Relaxed crystal structures

ScPdAs (P63mc), relaxed in r2SCAN+rVV10:
{"group": "P6_3mc", "cell": {"a": 4.211, "c": 6.847}, "sites": [["Sc", "2a", 0, 0, 0], ["Pd", "2b", "1/3", "2/3", 0.1901], ["As", "2b", "1/3", "2/3", 0.8]]}

LaPdBi (P4/nmm), relaxed in r2SCAN+rVV10:
{"group": "P4/nmm", "origin": 1, "cell": {"a": 4.762, "c": 7.093}, "sites": [["Pd", "2a", 0, 0, 0], ["La", "2c", 0, 0.5, 0.2784], ["Bi", "2c", 0, 0.5, 0.7563]]}

YPdBi (P4/nmm), relaxed in r2SCAN+rVV10:
{"group": "P4/nmm", "origin": 1, "cell": {"a": 4.525, "c": 6.974}, "sites": [["Pd", "2a", 0, 0, 0], ["Y", "2c", 0, 0.5, 0.2815], ["Bi", "2c", 0, 0.5, 0.7364]]}

LaPdBi (Pmmn), relaxed in r2SCAN+rVV10:
{"group": "Pmmn", "origin": 1, "cell": {"a": 4.88, "b": 4.841, "c": 20.835}, "sites": [["Pd", "2a", 0, 0, 0.9868], ["Pd", "2a", 0, 0, 0.1752], ["Pd", "2a", 0, 0, 0.6644], ["La", "2b", 0, 0.5, 0.0897], ["Bi", "2b", 0, 0.5, 0.9141], ["Bi", "2b", 0, 0.5, 0.2558], ["La", "2b", 0, 0.5, 0.7464], ["La", "2b", 0, 0.5, 0.4224], ["Bi", "2b", 0, 0.5, 0.5826]]}

ScPdAs (P4/nmm), relaxed in r2SCAN+rVV10:
{"group": "P4/nmm", "origin": 1, "cell": {"a": 3.926, "c": 6.697}, "sites": [["Pd", "2a", 0, 0, 0], ["Sc", "2c", 0, 0.5, 0.3195], ["As", "2c", 0, 0.5, 0.7224]]}

YPdAs (P4/nmm), relaxed in r2SCAN+rVV10:
{"group": "P4/nmm", "origin": 1, "cell": {"a": 4.108, "c": 6.926}, "sites": [["Pd", "2a", 0, 0, 0], ["Y", "2c", 0, 0.5, 0.3142], ["As", "2c", 0, 0.5, 0.7343]]}

LaPdBi (P-4m2), relaxed in r2SCAN+rVV10:
{"group": "P-4m2", "cell": {"a": 4.872, "c": 20.776}, "sites": [["Pd", "1a", 0, 0, 0], ["Pd", "2e", 0, 0, 0.1763], ["Pd", "2f", 0.5, 0.5, 0.3343], ["Pd", "1d", 0, 0, 0.5], ["La", "2g", 0, 0.5, 0.0836], ["Bi", "2g", 0, 0.5, 0.9156], ["Bi", "2g", 0, 0.5, 0.2519], ["La", "2g", 0, 0.5, 0.7492], ["La", "2g", 0, 0.5, 0.4172], ["Bi", "2g", 0, 0.5, 0.5831]]}

ScPdSb (P4/nmm), relaxed in r2SCAN+rVV10:
{"group": "P4/nmm", "origin": 1, "cell": {"a": 4.198, "c": 6.801}, "sites": [["Pd", "2a", 0, 0, 0], ["Sc", "2c", 0, 0.5, 0.3017], ["Sb", "2c", 0, 0.5, 0.7296]]}
